Relaxed structures from a DFT study of these cases:
- tetrakis(dimethylamido)zirconium adsorbed on a full inhibitor layer of acetic acid (bound by AcOH → C2H3O2* + ½ H2; 5.6 per nm²) on bare TiN(100)
- the reaction [C2H3O2]* + Zr(NMe2)4 → NMe2* + [C2H3O2]Zr(NMe2)3* (Zr(NMe2)4 = tetrakis(dimethylamido)zirconium) at a full inhibitor layer of acetic acid (bound by AcOH → C2H3O2* + ½ H2; 5.6 per nm²) on bare TiN(100)
- the reaction Zr(NMe2)4 → C8H23N4Zr* + H* (by C-H scission, on the surface's metal atoms; Zr(NMe2)4 = tetrakis(dimethylamido)zirconium) at a full inhibitor layer of acetic acid (bound by AcOH → C2H3O2* + ½ H2; 5.6 per nm²) on bare TiN(100)
- tetrakis(dimethylamido)zirconium adsorbed on a full inhibitor layer of acetic acid (bound by AcOH → C2H3O2* + ½ H2; 5.6 per nm²), less one molecule per cell, on bare TiN(100)
- the reaction [C2H3O2]* + Zr(NMe2)4 → NMe2* + [C2H3O2]Zr(NMe2)3* (Zr(NMe2)4 = tetrakis(dimethylamido)zirconium) at a full inhibitor layer of acetic acid (bound by AcOH → C2H3O2* + ½ H2; 5.6 per nm²), less one molecule per cell, on bare TiN(100)

They can include metastable forms and reference structures, such as a clean host or a free molecule. Learned potentials proposed many of the starting structures, and made any amorphous part.

A slab (C26H51N84O18Ti80Zr), relaxed in r2SCAN+rVV10 with the first 80 atoms held:
260
Lattice="13.3585 0 0 0 13.3585 0 0 0 27.5" pbc="T T F"
N 0 0 6
N 6.679 0 6
Ti 4.676 0.668 6
Ti 11.355 0.668 6
N 2.672 1.336 6
N 9.351 1.336 6
Ti 0.668 2.004 6
Ti 7.347 2.004 6
N 5.343 2.672 6
N 12.023 2.672 6
Ti 3.34 3.34 6
Ti 10.019 3.34 6
N 1.336 4.008 6
N 8.015 4.008 6
Ti 6.011 4.676 6
Ti 12.691 4.676 6
N 4.008 5.343 6
N 10.687 5.343 6
Ti 2.004 6.011 6
Ti 8.683 6.011 6
N 0 6.679 6
N 6.679 6.679 6
Ti 4.676 7.347 6
Ti 11.355 7.347 6
N 2.672 8.015 6
N 9.351 8.015 6
Ti 0.668 8.683 6
Ti 7.347 8.683 6
N 5.343 9.351 6
N 12.023 9.351 6
Ti 3.34 10.019 6
Ti 10.019 10.019 6
N 1.336 10.687 6
N 8.015 10.687 6
Ti 6.011 11.355 6
Ti 12.691 11.355 6
N 4.008 12.023 6
N 10.687 12.023 6
Ti 2.004 12.691 6
Ti 8.683 12.691 6
Ti 0 0 8.112
Ti 6.679 0 8.112
N 4.676 0.668 8.112
N 11.355 0.668 8.112
Ti 2.672 1.336 8.112
Ti 9.351 1.336 8.112
N 0.668 2.004 8.112
N 7.347 2.004 8.112
Ti 5.343 2.672 8.112
Ti 12.023 2.672 8.112
N 3.34 3.34 8.112
N 10.019 3.34 8.112
Ti 1.336 4.008 8.112
Ti 8.015 4.008 8.112
N 6.011 4.676 8.112
N 12.691 4.676 8.112
Ti 4.008 5.343 8.112
Ti 10.687 5.343 8.112
N 2.004 6.011 8.112
N 8.683 6.011 8.112
Ti 0 6.679 8.112
Ti 6.679 6.679 8.112
N 4.676 7.347 8.112
N 11.355 7.347 8.112
Ti 2.672 8.015 8.112
Ti 9.351 8.015 8.112
N 0.668 8.683 8.112
N 7.347 8.683 8.112
Ti 5.343 9.351 8.112
Ti 12.023 9.351 8.112
N 3.34 10.019 8.112
N 10.019 10.019 8.112
Ti 1.336 10.687 8.112
Ti 8.015 10.687 8.112
N 6.011 11.355 8.112
N 12.691 11.355 8.112
Ti 4.008 12.023 8.112
Ti 10.687 12.023 8.112
N 2.004 12.691 8.112
N 8.683 12.691 8.112
Ti 11.367 0.648 10.239
Ti 4.674 0.671 10.22
N 2.675 1.344 10.249
N 9.356 1.331 10.24
Ti 0.675 2.007 10.226
Ti 7.341 1.998 10.215
N 5.346 2.673 10.247
N 12.022 2.673 10.245
Ti 3.346 3.35 10.22
Ti 10.016 3.359 10.236
Ti 6.02 4.676 10.212
Ti 2.001 6.012 10.231
Ti 8.682 6.003 10.225
Ti 11.359 7.338 10.231
Ti 4.665 7.357 10.224
Ti 0.666 8.688 10.231
Ti 7.347 8.679 10.226
Ti 3.34 10.023 10.235
Ti 10.017 10.016 10.223
Ti 6.011 11.353 10.214
Ti 12.69 11.357 10.22
Ti 2.002 12.699 10.222
Ti 8.677 12.67 10.233
N 0.003 0.002 10.254
N 1.337 4.009 10.264
N 8.016 4 10.253
Ti 12.697 4.687 10.251
N 10.689 5.345 10.263
N 4.01 5.35 10.252
N 0.003 6.683 10.264
N 6.675 6.68 10.252
N 2.666 8.02 10.261
N 9.352 8.007 10.256
N 5.342 9.352 10.256
N 12.02 9.35 10.257
N 1.338 10.692 10.257
N 8.013 10.679 10.252
N 4.007 12.025 10.251
N 10.684 12.018 10.256
N 6.679 13.355 10.252
Ti 9.354 1.315 12.23
N 6.015 4.674 12.246
N 6.009 11.354 12.245
N 12.69 11.358 12.249
N 4.67 0.701 12.279
N 0.652 1.998 12.306
N 7.364 1.969 12.289
Ti 12.016 2.676 12.255
N 3.377 3.359 12.281
N 2.019 5.992 12.296
N 8.652 5.989 12.292
N 4.66 7.378 12.288
N 11.376 7.36 12.302
N 7.353 8.648 12.289
N 0.655 8.719 12.299
N 9.989 9.996 12.289
N 2.033 12.715 12.283
Ti 13.356 0.001 12.365
N 11.352 0.667 12.382
Ti 2.681 1.355 12.351
Ti 5.363 2.677 12.351
N 10.015 3.328 12.367
Ti 1.351 4.001 12.379
Ti 8.018 3.987 12.364
N 12.695 4.672 12.388
Ti 4.017 5.349 12.354
Ti 10.681 5.348 12.379
Ti 0.008 6.678 12.383
Ti 6.672 6.665 12.357
Ti 2.662 8.033 12.377
Ti 9.343 8 12.364
Ti 5.344 9.358 12.367
Ti 12.018 9.357 12.366
N 3.34 10.03 12.364
Ti 1.337 10.705 12.368
Ti 8.013 10.677 12.361
Ti 4.006 12.035 12.354
Ti 10.685 12.015 12.371
N 8.68 12.685 12.37
Ti 6.671 13.349 12.361
O 2.639 1.678 14.38
O 5.667 2.848 14.394
O 1.666 3.706 14.402
O 7.702 3.808 14.389
O 4.302 5.566 14.378
O 10.454 5.675 14.392
O 6.317 6.564 14.392
O 0.317 6.875 14.395
O 9.439 7.682 14.391
O 2.329 7.881 14.397
O 5.701 9.5 14.392
O 11.828 9.653 14.391
O 7.728 10.475 14.38
O 1.224 11.054 14.39
O 10.829 11.665 14.381
O 4.262 12.253 14.379
O 0.22 13.063 14.373
O 6.288 13.22 14.367
H 11.473 2.891 14.631
C 5.24 6.197 14.946
C 5.239 12.813 14.947
H 13.128 2.288 14.997
C 2.256 2.734 14.96
C 6.669 3.361 14.968
C 9.912 6.66 14.97
C 1.311 7.401 14.974
C 6.746 9.926 14.959
C 11.266 10.631 14.962
C 0.818 12.108 14.954
H 9.564 1.092 15.115
C 12.11 2.378 15.386
H 11.732 1.344 15.463
H 8.952 12.856 15.573
H 7.929 0.917 15.774
C 8.961 0.557 15.859
H 12.144 5.015 15.863
C 2.476 2.818 16.443
C 5.028 6.58 16.381
H 4.483 7.529 16.365
C 6.855 9.742 16.445
C 11.068 10.556 16.448
C 1.081 12.283 16.419
C 5.172 13.02 16.433
C 6.652 3.452 16.47
H 0.315 4.4 16.462
C 9.851 6.627 16.469
C 1.29 7.435 16.475
H 1.896 13.006 16.506
H 5.219 0.734 16.628
H 7.324 8.77 16.611
H 10.127 10.024 16.619
H 3.271 2.141 16.747
N 12.042 3.063 16.661
H 2.702 3.844 16.73
C 12.594 4.401 16.651
H 7.046 4.419 16.78
H 9.905 5.604 16.831
H 1.806 6.543 16.839
H 8.948 7.123 16.822
H 0.267 7.412 16.842
H 1.822 8.312 16.839
H 4.26 12.599 16.848
H 1.549 2.52 16.943
H 7.319 2.686 16.876
H 5.647 3.303 16.86
H 4.416 5.841 16.894
H 5.974 6.73 16.896
H 10.714 7.177 16.857
H 5.872 9.735 16.912
H 11.872 9.992 16.919
H 7.494 10.509 16.88
H 1.382 11.346 16.882
H 10.983 11.557 16.871
H 6.046 12.569 16.903
H 0.209 12.714 16.915
N 9.504 0.766 17.185
H 12.411 4.877 17.618
Zr 11.096 1.819 17.978
H 8.654 12.384 18.051
C 8.691 0.119 18.194
H 7.652 0.484 18.189
H 9.1 3.823 18.155
H 1.199 0.458 18.897
N 12.434 0.569 18.946
H 0.52 2.092 18.993
H 12.907 11.864 19.069
H 9.09 0.303 19.2
C 9.351 3.889 19.22
H 11.188 12.258 19.203
C 0.382 1.059 19.327
H 9.607 4.94 19.428
N 10.438 2.99 19.543
C 12.192 12.602 19.466
H 8.433 3.657 19.785
H 0.514 1.046 20.421
H 12.281 12.576 20.563
C 10.786 3.037 20.942
H 11.588 2.329 21.156
H 11.126 4.039 21.246
H 9.929 2.783 21.586

A slab (C26H51N84O18Ti80Zr), relaxed in r2SCAN+rVV10 with the first 80 atoms held:
260
Lattice="13.3585 0 0 0 13.3585 0 0 0 27.5" pbc="T T F"
N 0 0 6
N 6.679 0 6
Ti 4.676 0.668 6
Ti 11.355 0.668 6
N 2.672 1.336 6
N 9.351 1.336 6
Ti 0.668 2.004 6
Ti 7.347 2.004 6
N 5.343 2.672 6
N 12.023 2.672 6
Ti 3.34 3.34 6
Ti 10.019 3.34 6
N 1.336 4.008 6
N 8.015 4.008 6
Ti 6.011 4.676 6
Ti 12.691 4.676 6
N 4.008 5.343 6
N 10.687 5.343 6
Ti 2.004 6.011 6
Ti 8.683 6.011 6
N 0 6.679 6
N 6.679 6.679 6
Ti 4.676 7.347 6
Ti 11.355 7.347 6
N 2.672 8.015 6
N 9.351 8.015 6
Ti 0.668 8.683 6
Ti 7.347 8.683 6
N 5.343 9.351 6
N 12.023 9.351 6
Ti 3.34 10.019 6
Ti 10.019 10.019 6
N 1.336 10.687 6
N 8.015 10.687 6
Ti 6.011 11.355 6
Ti 12.691 11.355 6
N 4.008 12.023 6
N 10.687 12.023 6
Ti 2.004 12.691 6
Ti 8.683 12.691 6
Ti 0 0 8.112
Ti 6.679 0 8.112
N 4.676 0.668 8.112
N 11.355 0.668 8.112
Ti 2.672 1.336 8.112
Ti 9.351 1.336 8.112
N 0.668 2.004 8.112
N 7.347 2.004 8.112
Ti 5.343 2.672 8.112
Ti 12.023 2.672 8.112
N 3.34 3.34 8.112
N 10.019 3.34 8.112
Ti 1.336 4.008 8.112
Ti 8.015 4.008 8.112
N 6.011 4.676 8.112
N 12.691 4.676 8.112
Ti 4.008 5.343 8.112
Ti 10.687 5.343 8.112
N 2.004 6.011 8.112
N 8.683 6.011 8.112
Ti 0 6.679 8.112
Ti 6.679 6.679 8.112
N 4.676 7.347 8.112
N 11.355 7.347 8.112
Ti 2.672 8.015 8.112
Ti 9.351 8.015 8.112
N 0.668 8.683 8.112
N 7.347 8.683 8.112
Ti 5.343 9.351 8.112
Ti 12.023 9.351 8.112
N 3.34 10.019 8.112
N 10.019 10.019 8.112
Ti 1.336 10.687 8.112
Ti 8.015 10.687 8.112
N 6.011 11.355 8.112
N 12.691 11.355 8.112
Ti 4.008 12.023 8.112
Ti 10.687 12.023 8.112
N 2.004 12.691 8.112
N 8.683 12.691 8.112
Ti 4.674 0.671 10.22
Ti 11.366 0.651 10.24
N 9.354 1.331 10.241
Ti 0.674 2.007 10.227
Ti 7.34 1.997 10.216
N 5.345 2.672 10.249
N 12.023 2.672 10.244
Ti 3.346 3.348 10.22
Ti 10.019 3.357 10.234
Ti 6.019 4.675 10.21
Ti 2 6.013 10.229
Ti 8.682 6.004 10.223
Ti 11.359 7.339 10.231
Ti 4.666 7.356 10.222
Ti 0.665 8.688 10.23
Ti 7.347 8.679 10.225
Ti 3.339 10.023 10.231
Ti 10.016 10.014 10.224
Ti 6.011 11.353 10.215
Ti 12.69 11.356 10.22
N 4.005 12.025 10.249
Ti 2.001 12.7 10.221
Ti 8.676 12.67 10.233
N 0.002 0.003 10.255
N 2.674 1.343 10.252
N 1.337 4.009 10.262
N 8.017 4.001 10.25
Ti 12.697 4.686 10.252
N 4.009 5.349 10.251
N 10.69 5.345 10.262
N 0.003 6.683 10.265
N 6.676 6.68 10.252
N 2.667 8.02 10.259
N 9.352 8.008 10.259
N 12.02 9.35 10.259
N 5.342 9.352 10.257
N 1.337 10.692 10.257
N 8.013 10.679 10.253
N 10.684 12.018 10.256
N 6.679 13.355 10.254
Ti 9.351 1.313 12.231
N 6.016 4.673 12.243
N 6.008 11.353 12.244
N 12.688 11.358 12.248
N 4.669 0.701 12.28
N 0.652 1.998 12.307
N 7.363 1.968 12.291
Ti 12.015 2.677 12.259
N 3.378 3.358 12.28
N 2.02 5.993 12.293
N 8.651 5.989 12.287
N 4.66 7.378 12.288
N 11.376 7.359 12.304
N 7.353 8.647 12.287
N 0.655 8.72 12.295
N 9.989 9.994 12.291
N 2.031 12.716 12.283
Ti 13.357 0.002 12.367
N 11.351 0.666 12.38
Ti 2.681 1.356 12.359
Ti 5.367 2.679 12.355
N 10.014 3.327 12.358
Ti 1.349 4.002 12.375
Ti 8.02 3.991 12.357
N 12.695 4.674 12.391
Ti 4.015 5.347 12.352
Ti 10.684 5.349 12.377
Ti 0.01 6.676 12.387
Ti 6.67 6.664 12.356
Ti 2.665 8.035 12.373
Ti 9.343 7.997 12.372
Ti 5.344 9.358 12.367
Ti 12.016 9.357 12.368
N 3.34 10.029 12.359
Ti 1.337 10.705 12.369
Ti 8.015 10.676 12.363
Ti 4.001 12.032 12.35
Ti 10.685 12.017 12.371
N 8.678 12.685 12.37
Ti 6.666 13.346 12.363
O 2.654 1.702 14.392
O 5.695 2.837 14.404
O 1.689 3.732 14.397
O 7.725 3.807 14.381
O 4.302 5.557 14.373
O 10.416 5.642 14.388
O 6.315 6.557 14.396
O 0.321 6.902 14.393
O 9.414 7.652 14.4
O 2.33 7.909 14.394
O 5.704 9.499 14.395
O 11.824 9.659 14.398
O 7.731 10.473 14.38
O 1.213 11.045 14.387
O 10.821 11.669 14.38
O 4.243 12.234 14.366
O 0.218 13.058 14.376
O 6.267 13.204 14.381
H 11.528 2.921 14.518
C 2.33 2.792 14.95
C 5.231 6.2 14.941
C 5.217 12.789 14.948
H 9.529 1.23 15.02
H 13.169 2.32 14.971
C 6.724 3.305 14.971
C 9.809 6.589 14.964
C 1.285 7.487 14.967
C 6.75 9.925 14.962
C 11.252 10.634 14.965
C 0.802 12.096 14.957
C 12.138 2.433 15.315
H 11.744 1.408 15.423
H 8.993 12.962 15.484
H 7.904 0.977 15.676
H 12.199 5.117 15.739
C 8.949 0.664 15.762
H 3.862 3.113 16.336
H 0.342 4.443 16.35
H 4.5 7.592 16.306
C 2.778 2.979 16.37
C 9.488 6.424 16.422
C 4.993 6.616 16.364
C 1.141 7.735 16.439
C 6.864 9.751 16.449
C 11.028 10.561 16.448
C 1.051 12.245 16.427
C 5.094 12.99 16.43
N 12.022 3.175 16.549
C 6.773 3.297 16.474
C 12.621 4.49 16.531
H 8.408 6.268 16.49
H 1.97 12.832 16.526
H 4.568 0.579 16.581
H 0.407 8.537 16.554
H 7.452 8.845 16.623
H 10.024 10.151 16.595
H 7.8 3.154 16.81
H 2.321 3.855 16.822
H 6.433 4.27 16.841
H 10.002 5.563 16.845
H 6.123 2.526 16.883
H 4.322 5.922 16.867
H 5.927 6.736 16.909
H 0.746 6.849 16.935
H 2.084 8.047 16.881
H 5.886 9.63 16.909
H 11.747 9.899 16.927
H 7.401 10.592 16.887
H 1.208 11.277 16.898
H 11.056 11.56 16.883
H 4.498 12.195 16.875
H 0.243 12.803 16.903
H 6.074 13.055 16.897
H 2.561 2.085 16.955
H 9.732 7.336 16.969
N 9.479 0.91 17.085
H 12.446 4.983 17.492
Zr 11.018 2.009 17.876
H 8.738 12.485 17.969
C 8.733 0.219 18.113
H 7.681 0.545 18.151
H 0.593 2.254 18.612
H 1.198 0.602 18.806
N 12.446 0.808 18.821
H 9.156 0.419 19.108
C 0.409 1.305 19.125
H 12.919 12.126 19.139
H 8.189 2.938 19.152
H 11.201 12.526 19.239
N 10.249 3.279 19.311
C 12.203 12.898 19.467
H 8.62 4.607 19.552
C 8.893 3.552 19.717
H 12.235 3.793 19.781
H 11.078 5.117 19.97
C 11.209 4.03 20.09
H 0.551 1.472 20.206
H 12.292 12.968 20.564
H 8.736 3.345 20.788
H 11.135 3.806 21.165

A slab (C26H51N84O18Ti80Zr), relaxed in r2SCAN+rVV10 with the first 80 atoms held:
260
Lattice="13.3585 0 0 0 13.3585 0 0 0 27.5" pbc="T T F"
N 0 0 6
N 6.679 0 6
Ti 4.676 0.668 6
Ti 11.355 0.668 6
N 2.672 1.336 6
N 9.351 1.336 6
Ti 0.668 2.004 6
Ti 7.347 2.004 6
N 5.343 2.672 6
N 12.023 2.672 6
Ti 3.34 3.34 6
Ti 10.019 3.34 6
N 1.336 4.008 6
N 8.015 4.008 6
Ti 6.011 4.676 6
Ti 12.691 4.676 6
N 4.008 5.343 6
N 10.687 5.343 6
Ti 2.004 6.011 6
Ti 8.683 6.011 6
N 0 6.679 6
N 6.679 6.679 6
Ti 4.676 7.347 6
Ti 11.355 7.347 6
N 2.672 8.015 6
N 9.351 8.015 6
Ti 0.668 8.683 6
Ti 7.347 8.683 6
N 5.343 9.351 6
N 12.023 9.351 6
Ti 3.34 10.019 6
Ti 10.019 10.019 6
N 1.336 10.687 6
N 8.015 10.687 6
Ti 6.011 11.355 6
Ti 12.691 11.355 6
N 4.008 12.023 6
N 10.687 12.023 6
Ti 2.004 12.691 6
Ti 8.683 12.691 6
Ti 0 0 8.112
Ti 6.679 0 8.112
N 4.676 0.668 8.112
N 11.355 0.668 8.112
Ti 2.672 1.336 8.112
Ti 9.351 1.336 8.112
N 0.668 2.004 8.112
N 7.347 2.004 8.112
Ti 5.343 2.672 8.112
Ti 12.023 2.672 8.112
N 3.34 3.34 8.112
N 10.019 3.34 8.112
Ti 1.336 4.008 8.112
Ti 8.015 4.008 8.112
N 6.011 4.676 8.112
N 12.691 4.676 8.112
Ti 4.008 5.343 8.112
Ti 10.687 5.343 8.112
N 2.004 6.011 8.112
N 8.683 6.011 8.112
Ti 0 6.679 8.112
Ti 6.679 6.679 8.112
N 4.676 7.347 8.112
N 11.355 7.347 8.112
Ti 2.672 8.015 8.112
Ti 9.351 8.015 8.112
N 0.668 8.683 8.112
N 7.347 8.683 8.112
Ti 5.343 9.351 8.112
Ti 12.023 9.351 8.112
N 3.34 10.019 8.112
N 10.019 10.019 8.112
Ti 1.336 10.687 8.112
Ti 8.015 10.687 8.112
N 6.011 11.355 8.112
N 12.691 11.355 8.112
Ti 4.008 12.023 8.112
Ti 10.687 12.023 8.112
N 2.004 12.691 8.112
N 8.683 12.691 8.112
Ti 11.366 0.65 10.241
Ti 4.674 0.67 10.22
N 9.355 1.331 10.24
Ti 0.675 2.006 10.225
Ti 7.34 1.999 10.215
N 5.344 2.673 10.248
N 12.022 2.672 10.248
Ti 3.345 3.349 10.222
Ti 10.016 3.359 10.234
Ti 6.019 4.675 10.212
Ti 2 6.012 10.229
Ti 8.682 6.003 10.224
Ti 11.359 7.338 10.23
Ti 4.665 7.355 10.223
Ti 0.666 8.687 10.23
Ti 7.345 8.68 10.224
Ti 3.34 10.022 10.233
Ti 10.017 10.017 10.223
Ti 6.01 11.353 10.214
Ti 12.69 11.356 10.219
Ti 2.002 12.698 10.222
Ti 8.677 12.67 10.232
N 0.003 0.002 10.255
N 2.675 1.343 10.25
N 1.337 4.009 10.263
N 8.016 4.001 10.253
Ti 12.697 4.685 10.252
N 4.009 5.349 10.253
N 10.689 5.345 10.264
N 0.002 6.682 10.264
N 6.675 6.68 10.252
N 2.667 8.02 10.261
N 9.351 8.009 10.254
N 12.02 9.349 10.257
N 5.341 9.352 10.256
N 1.338 10.691 10.256
N 8.013 10.68 10.252
N 4.006 12.025 10.252
N 10.684 12.018 10.256
N 6.679 13.355 10.252
Ti 9.353 1.315 12.229
N 6.015 4.673 12.246
N 6.009 11.354 12.243
N 12.69 11.357 12.247
N 4.669 0.701 12.28
N 0.652 1.995 12.299
N 7.363 1.969 12.288
Ti 12.016 2.678 12.258
N 3.375 3.358 12.286
N 2.019 5.991 12.294
N 8.65 5.991 12.29
N 4.659 7.378 12.288
N 11.375 7.36 12.3
N 7.353 8.649 12.285
N 0.655 8.719 12.298
N 9.989 9.997 12.288
N 2.033 12.714 12.283
N 11.352 0.667 12.384
Ti 2.68 1.354 12.354
Ti 5.362 2.677 12.353
N 10.013 3.329 12.362
Ti 1.351 4.001 12.379
Ti 8.018 3.987 12.364
N 12.692 4.672 12.391
Ti 4.016 5.349 12.356
Ti 10.678 5.352 12.381
Ti 0.006 6.674 12.385
Ti 6.673 6.665 12.356
Ti 2.661 8.035 12.377
Ti 9.34 8.004 12.358
Ti 5.343 9.356 12.367
Ti 12.019 9.355 12.367
N 3.34 10.028 12.362
Ti 1.338 10.703 12.368
Ti 8.013 10.678 12.362
Ti 4.007 12.035 12.356
Ti 10.684 12.014 12.373
N 8.68 12.685 12.369
Ti 6.672 13.35 12.361
Ti 13.354 13.357 12.368
O 2.632 1.679 14.392
O 5.671 2.846 14.399
O 1.643 3.697 14.401
O 7.709 3.797 14.39
O 4.307 5.566 14.386
O 10.432 5.691 14.396
O 6.322 6.561 14.389
O 0.322 6.864 14.393
O 9.429 7.702 14.384
O 2.331 7.874 14.397
O 5.695 9.503 14.389
O 11.833 9.651 14.387
O 7.72 10.48 14.379
O 1.23 11.048 14.381
O 10.835 11.663 14.381
O 4.272 12.253 14.379
O 0.228 13.057 14.378
O 6.295 13.226 14.371
H 11.231 2.887 14.657
H 12.953 2.343 14.764
C 5.249 6.195 14.949
C 5.246 12.818 14.949
C 2.261 2.744 14.962
C 6.682 3.34 14.972
C 9.889 6.679 14.968
C 1.322 7.377 14.974
C 6.731 9.947 14.96
C 11.277 10.631 14.962
C 0.841 12.106 14.95
H 9.549 0.916 15.147
C 11.985 2.369 15.284
H 11.675 1.313 15.354
H 8.898 12.721 15.665
C 8.97 0.424 15.938
H 7.951 0.829 15.908
H 11.913 4.98 15.947
H 0.201 4.435 16.164
C 2.596 2.918 16.414
C 5.051 6.583 16.386
H 4.526 7.542 16.373
C 1.152 12.282 16.404
C 5.157 13.048 16.43
C 6.687 3.402 16.476
H 3.366 3.693 16.471
C 9.808 6.647 16.467
C 1.322 7.363 16.475
C 6.811 9.812 16.454
C 11.101 10.555 16.451
H 1.975 13 16.458
H 4.943 0.751 16.578
N 12.082 2.98 16.596
C 12.548 4.351 16.578
H 10.199 9.963 16.639
H 7.256 8.836 16.666
H 2.97 1.994 16.848
H 7.014 4.392 16.796
H 9.7 5.624 16.82
H 1.802 6.435 16.799
H 8.99 7.273 16.818
H 7.418 2.684 16.856
H 5.707 3.171 16.886
H 4.428 5.858 16.907
H 6.005 6.715 16.892
H 10.746 7.043 16.868
H 0.302 7.366 16.855
H 1.893 8.203 16.865
H 5.819 9.84 16.9
H 11.945 10.042 16.911
H 7.456 10.582 16.873
H 1.468 11.343 16.853
H 10.962 11.551 16.871
H 4.362 12.452 16.872
H 0.301 12.718 16.932
H 6.115 12.836 16.904
H 1.723 3.272 16.963
N 9.599 0.625 17.226
H 12.546 4.75 17.596
Zr 11.22 1.704 17.936
H 9.243 3.696 18.107
H 8.755 12.272 18.16
C 8.825 0.008 18.285
H 7.795 0.398 18.327
H 0.711 2.012 18.819
H 1.363 0.366 18.855
N 12.603 0.514 18.912
H 13.083 11.819 19.13
C 0.561 1.015 19.242
C 9.487 3.767 19.174
H 9.277 0.195 19.267
H 11.363 12.213 19.258
H 9.737 4.82 19.377
N 10.579 2.877 19.504
C 12.367 12.572 19.498
H 8.568 3.531 19.735
H 0.703 1.087 20.331
H 12.464 12.598 20.594
C 10.934 2.937 20.899
H 11.753 2.247 21.11
H 11.254 3.947 21.197
H 10.087 2.666 21.55
